Relaxed structures: Im-3m Li(110) on P63/mcm Sc5Ge3(10-10)

11 cells of Li(110) on 2 of Sc5Ge3(10-10), with [1-13] along [0001]; the film is strained by +2.2% and −2.7% in the plane and −0.5% along its normal. The learned potential PET-MAD placed the film on the substrate, for up to three pairs of terminations. DFT then relaxed up to 6 Å on each side of the interface, with the rest of the substrate held and the rest of the film rigid, and the same atoms of each slab alone.

The interface (Ge24Li55Sc40), relaxed in r2SCAN+rVV10:
119
Lattice="5.8889 0 0 0 15.8523 0 0 0 38.4" pbc="T T F"
Ge 1.477 2.271 7.283
Ge 4.425 5.652 7.284
Ge 1.477 10.198 7.283
Ge 4.425 13.578 7.284
Sc -0.001 0.003 7.723
Sc -0.001 7.929 7.723
Sc 2.945 7.922 7.722
Sc 2.945 15.848 7.722
Sc 4.407 3.044 8.136
Sc 1.461 4.881 8.129
Sc 4.407 10.97 8.136
Sc 1.461 12.807 8.129
Ge 4.414 0.907 9.95
Sc 1.468 2.044 9.949
Ge 1.469 7.018 9.948
Ge 4.414 8.834 9.95
Sc 1.468 9.97 9.949
Ge 1.469 14.944 9.948
Sc 4.416 5.883 9.951
Sc 4.416 13.809 9.951
Sc 4.412 3.022 11.602
Sc 1.472 4.904 11.602
Sc 4.412 10.948 11.602
Sc 1.472 12.83 11.602
Sc 0 0 12.217
Sc 2.945 0 12.217
Sc 0 7.926 12.217
Sc 2.945 7.926 12.217
Ge 1.472 2.405 12.629
Ge 4.417 5.522 12.629
Ge 1.472 10.331 12.629
Ge 4.417 13.448 12.629
Ge 4.417 1.559 14.094
Ge 1.472 6.368 14.094
Ge 4.417 9.485 14.094
Ge 1.472 14.294 14.094
Sc 0 3.963 14.505
Sc 2.945 3.963 14.505
Sc 0 11.889 14.505
Sc 2.945 11.889 14.505
Sc 1.462 0.955 15.132
Sc 4.42 6.972 15.14
Sc 1.485 8.88 15.134
Sc 4.414 14.896 15.134
Sc 4.42 1.883 16.784
Ge 1.412 3.103 16.768
Ge 4.45 4.823 16.776
Sc 1.456 6.038 16.804
Sc 4.442 9.812 16.796
Ge 1.493 11.028 16.772
Ge 4.416 12.746 16.772
Sc 1.472 13.965 16.786
Sc 1.481 0.964 18.505
Sc 4.429 6.949 18.522
Sc 1.464 8.884 18.485
Sc 4.397 14.891 18.503
Sc 2.906 3.975 18.893
Sc 2.975 11.848 19
Sc 0.033 11.927 18.983
Sc 5.841 3.933 19.066
Ge 4.27 1.615 19.466
Ge 4.603 9.543 19.517
Ge 1.467 14.238 19.474
Ge 1.531 6.308 19.551
Li 5.888 7.729 21.233
Li 2.99 8.289 21.173
Li 2.871 15.767 21.206
Li 5.405 13.929 21.411
Li 0.026 1.447 21.453
Li 3.492 5.579 21.465
Li 1.025 10.412 21.463
Li 3.046 2.658 21.589
Li 0.656 4.94 21.746
Li 4.199 10.931 21.711
Li 2.214 13.097 21.676
Li 2.265 7.81 23.948
Li 4.12 0.539 23.999
Li 1.468 2.1 24.024
Li 4.711 3.517 23.956
Li 5.043 6.422 24.028
Li 5.483 9.276 24.02
Li 0.277 12.167 23.995
Li 0.987 15.084 23.952
Li 2.748 10.694 24.085
Li 3.633 13.514 24.058
Li 2.043 4.906 24.207
Li 5.655 1.343 26.489
Li 2.978 2.784 26.489
Li 0.302 4.225 26.489
Li 3.514 5.667 26.489
Li 0.837 7.108 26.489
Li 4.049 8.549 26.489
Li 1.372 9.99 26.489
Li 4.585 11.431 26.489
Li 1.908 12.872 26.489
Li 5.12 14.313 26.489
Li 2.443 15.754 26.489
Li 4.053 0.616 28.894
Li 1.377 2.057 28.894
Li 4.589 3.498 28.894
Li 1.912 4.939 28.894
Li 5.124 6.38 28.894
Li 2.447 7.822 28.894
Li 5.659 9.263 28.894
Li 2.983 10.704 28.894
Li 0.306 12.145 28.894
Li 3.518 13.586 28.894
Li 0.841 15.027 28.894
Li 5.656 1.344 31.244
Li 2.979 2.785 31.244
Li 0.302 4.226 31.244
Li 3.514 5.667 31.244
Li 0.838 7.109 31.244
Li 4.05 8.55 31.244
Li 1.373 9.991 31.244
Li 4.585 11.432 31.244
Li 1.908 12.873 31.244
Li 5.12 14.314 31.244
Li 2.444 15.755 31.244

The strained slab of Im-3m Li(110) alone (Li55), relaxed in r2SCAN+rVV10:
55
Lattice="5.8889 0 0 0 15.8523 0 0 0 23.04" pbc="T T F"
Li 5.654 1.366 6.768
Li 2.977 2.807 6.768
Li 0.3 4.248 6.768
Li 3.513 5.689 6.768
Li 0.836 7.13 6.768
Li 4.048 8.571 6.768
Li 1.371 10.012 6.768
Li 4.583 11.454 6.768
Li 1.906 12.895 6.768
Li 5.119 14.336 6.768
Li 2.442 15.777 6.768
Li 4.051 0.64 9.116
Li 1.374 2.081 9.116
Li 4.586 3.522 9.116
Li 1.909 4.963 9.116
Li 5.122 6.404 9.116
Li 2.445 7.845 9.116
Li 5.657 9.287 9.116
Li 2.98 10.728 9.116
Li 0.303 12.169 9.116
Li 3.515 13.61 9.116
Li 0.839 15.051 9.116
Li 5.654 1.363 11.517
Li 2.977 2.805 11.517
Li 0.3 4.246 11.517
Li 3.512 5.687 11.517
Li 0.836 7.128 11.517
Li 4.048 8.569 11.517
Li 1.371 10.01 11.517
Li 4.583 11.451 11.517
Li 1.906 12.892 11.517
Li 5.119 14.334 11.517
Li 2.442 15.775 11.517
Li 4.052 0.636 13.922
Li 1.375 2.077 13.922
Li 4.587 3.518 13.922
Li 1.911 4.96 13.922
Li 5.123 6.401 13.922
Li 2.446 7.842 13.922
Li 5.658 9.283 13.922
Li 2.981 10.724 13.922
Li 0.304 12.165 13.922
Li 3.517 13.606 13.922
Li 0.84 15.047 13.922
Li 5.654 1.364 16.272
Li 2.978 2.805 16.272
Li 0.301 4.247 16.272
Li 3.513 5.688 16.272
Li 0.836 7.129 16.272
Li 4.048 8.57 16.272
Li 1.371 10.011 16.272
Li 4.584 11.452 16.272
Li 1.907 12.893 16.272
Li 5.119 14.334 16.272
Li 2.442 15.776 16.272

The interface (Ge24Li55Sc40), relaxed in r2SCAN+rVV10:
119
Lattice="5.8889 0 0 0 15.8523 0 0 0 38.4" pbc="T T F"
Sc 1.471 1.072 7.458
Sc 4.415 6.857 7.459
Sc 1.471 8.998 7.458
Sc 4.415 14.783 7.459
Sc 0.004 3.963 7.99
Sc 2.945 3.964 7.988
Sc 0.004 11.889 7.99
Sc 2.945 11.89 7.988
Ge 4.421 1.539 8.124
Ge 1.474 6.387 8.129
Ge 4.421 9.465 8.124
Ge 1.474 14.313 8.129
Ge 1.476 2.418 9.834
Ge 4.419 5.509 9.837
Ge 1.476 10.344 9.834
Ge 4.419 13.435 9.837
Sc 0 0.002 10.194
Sc 2.945 0.001 10.196
Sc 0 7.928 10.194
Sc 2.945 7.927 10.196
Sc 4.415 2.99 10.841
Sc 1.472 4.936 10.841
Sc 4.415 10.916 10.841
Sc 1.472 12.863 10.841
Ge 4.417 0.846 12.485
Sc 1.472 2.054 12.485
Sc 4.417 5.872 12.485
Ge 1.472 7.08 12.485
Ge 4.417 8.772 12.485
Sc 1.472 9.98 12.485
Sc 4.417 13.799 12.485
Ge 1.472 15.006 12.485
Sc 4.417 3.008 14.138
Sc 1.472 4.918 14.138
Sc 4.417 10.935 14.138
Sc 1.472 12.844 14.138
Sc 2.943 -0.001 14.757
Sc 0.001 7.919 14.764
Sc 2.942 7.923 14.757
Sc 0 15.848 14.758
Ge 1.466 2.405 15.173
Ge 4.412 5.528 15.18
Ge 1.47 10.323 15.179
Ge 4.415 13.446 15.171
Ge 4.415 9.461 16.626
Ge 4.415 1.543 16.652
Ge 1.477 6.39 16.683
Ge 1.475 14.317 16.667
Sc 2.938 3.975 17.038
Sc 5.883 3.983 17.039
Sc 0.009 11.884 17.039
Sc 2.939 11.881 17.043
Sc 1.467 1.005 17.669
Sc 4.389 6.963 17.725
Sc 1.483 8.891 17.707
Sc 4.419 14.865 17.652
Sc 4.411 10.032 19.22
Ge 4.419 12.768 19.241
Sc 4.386 2.042 19.284
Ge 1.458 3.129 19.252
Ge 4.399 4.814 19.267
Sc 1.508 13.779 19.298
Sc 1.508 5.911 19.371
Ge 1.468 10.943 19.354
Li 1.425 1.183 20.845
Li 4.425 14.69 20.825
Li 4.649 6.721 20.905
Li 2.679 8.546 20.931
Li 0.316 9.125 21.209
Li 5.807 3.881 21.309
Li 2.893 3.954 21.342
Li 2.997 11.819 21.344
Li 0.048 12.029 21.316
Li 4.267 1.038 22.154
Li 1.496 14.775 22.16
Li 1.257 6.817 23.123
Li 4.493 8.478 23.546
Li 3.922 5.619 23.767
Li 1.812 9.801 23.816
Li 5.29 14.137 23.835
Li 0.406 1.275 23.918
Li 4.944 11.223 23.884
Li 3.4 2.791 24.018
Li 0.708 4.138 23.99
Li 2.208 12.744 23.983
Li 2.921 15.68 24.222
Li 4.472 0.496 26.319
Li 1.795 1.937 26.319
Li 5.007 3.378 26.319
Li 2.331 4.819 26.319
Li 5.543 6.26 26.319
Li 2.866 7.701 26.319
Li 0.189 9.143 26.319
Li 3.401 10.584 26.319
Li 0.725 12.025 26.319
Li 3.937 13.466 26.319
Li 1.26 14.907 26.319
Li 0.193 1.21 28.724
Li 3.405 2.651 28.724
Li 0.729 4.092 28.724
Li 3.941 5.533 28.724
Li 1.264 6.974 28.724
Li 4.476 8.415 28.724
Li 1.799 9.857 28.724
Li 5.012 11.298 28.724
Li 2.335 12.739 28.724
Li 5.547 14.18 28.724
Li 2.87 15.621 28.724
Li 4.473 0.497 31.074
Li 1.796 1.938 31.074
Li 5.008 3.379 31.074
Li 2.331 4.82 31.074
Li 5.543 6.261 31.074
Li 2.866 7.702 31.074
Li 0.19 9.144 31.074
Li 3.402 10.585 31.074
Li 0.725 12.026 31.074
Li 3.937 13.467 31.074
Li 1.26 14.908 31.074

The interface (Ge24Li55Sc40), relaxed in r2SCAN+rVV10:
119
Lattice="5.8889 0 0 0 15.8523 0 0 0 38.4" pbc="T T F"
Sc 4.408 2.246 7.313
Sc 1.474 5.685 7.318
Sc 4.408 10.172 7.313
Sc 1.474 13.611 7.318
Ge 1.47 2.982 7.415
Ge 4.42 4.944 7.421
Ge 1.47 10.909 7.415
Ge 4.42 12.87 7.421
Sc 1.47 0.973 9.049
Sc 4.415 6.955 9.049
Sc 1.47 8.899 9.049
Sc 4.415 14.881 9.049
Sc 0.001 3.963 9.664
Sc 2.945 3.964 9.664
Sc 0.001 11.889 9.664
Sc 2.945 11.89 9.664
Ge 4.42 1.541 9.974
Ge 1.476 6.386 9.979
Ge 4.42 9.467 9.974
Ge 1.476 14.312 9.979
Ge 1.475 2.403 11.528
Ge 4.419 5.523 11.531
Ge 1.475 10.329 11.528
Ge 4.419 13.45 11.531
Sc 0.002 0 11.915
Sc 2.946 0.001 11.917
Sc 0.002 7.926 11.915
Sc 2.946 7.927 11.917
Sc 4.417 3.008 12.541
Sc 1.472 4.918 12.541
Sc 4.417 10.935 12.541
Sc 1.472 12.844 12.541
Ge 4.417 0.846 14.195
Sc 1.472 2.054 14.195
Sc 4.417 5.872 14.195
Ge 1.472 7.08 14.195
Ge 4.417 8.772 14.195
Sc 1.472 9.98 14.195
Sc 4.417 13.799 14.195
Ge 1.472 15.006 14.195
Sc 1.463 12.858 15.85
Sc 4.427 2.996 15.85
Sc 1.476 4.938 15.862
Sc 4.408 10.914 15.863
Sc 0.002 0.002 16.489
Sc 2.946 -0.001 16.498
Sc 2.943 7.923 16.497
Sc 5.887 7.93 16.508
Ge 1.482 2.418 16.867
Ge 4.436 5.51 16.871
Ge 1.46 10.345 16.866
Ge 4.409 13.434 16.866
Ge 4.434 1.535 18.416
Ge 1.456 14.317 18.42
Ge 1.486 6.393 18.456
Ge 4.392 9.459 18.467
Sc 0.034 3.954 18.733
Sc 2.98 3.966 18.701
Sc 2.906 11.896 18.71
Sc 5.854 11.891 18.722
Sc 1.497 1.018 19.282
Sc 4.454 6.898 19.298
Sc 1.429 8.955 19.277
Sc 4.417 14.835 19.278
Li 4.532 1.998 21.002
Li 1.899 6.116 21.041
Li 1.326 13.882 21.019
Li 3.896 9.708 21.071
Li 1.821 3.337 21.591
Li 4.843 4.867 21.625
Li 0.981 10.998 21.615
Li 4.05 12.522 21.581
Li 0.046 7.983 21.978
Li 1.296 0.552 22.217
Li 4.253 15.365 22.207
Li 3.851 7.167 23.564
Li 1.777 8.927 23.845
Li 0.185 2.992 23.933
Li 5.536 13.055 23.934
Li 3.157 1.62 24.03
Li 3.361 4.434 24.035
Li 0.784 5.919 23.983
Li 4.889 10.111 23.976
Li 2.356 11.672 24.001
Li 2.525 14.448 24.1
Li 5.754 0.102 24.39
Li 1.501 0.832 26.422
Li 4.713 2.273 26.422
Li 2.036 3.714 26.422
Li 5.249 5.155 26.422
Li 2.572 6.596 26.422
Li 5.784 8.037 26.422
Li 3.107 9.478 26.422
Li 0.43 10.92 26.422
Li 3.643 12.361 26.422
Li 0.966 13.802 26.422
Li 4.178 15.243 26.422
Li 5.788 0.104 28.827
Li 3.111 1.546 28.827
Li 0.435 2.987 28.827
Li 3.647 4.428 28.827
Li 0.97 5.869 28.827
Li 4.182 7.31 28.827
Li 1.505 8.751 28.827
Li 4.717 10.192 28.827
Li 2.041 11.633 28.827
Li 5.253 13.075 28.827
Li 2.576 14.516 28.827
Li 1.502 0.833 31.177
Li 4.714 2.274 31.177
Li 2.037 3.715 31.177
Li 5.249 5.156 31.177
Li 2.572 6.597 31.177
Li 5.784 8.038 31.177
Li 3.108 9.479 31.177
Li 0.431 10.921 31.177
Li 3.643 12.362 31.177
Li 0.966 13.803 31.177
Li 4.178 15.244 31.177
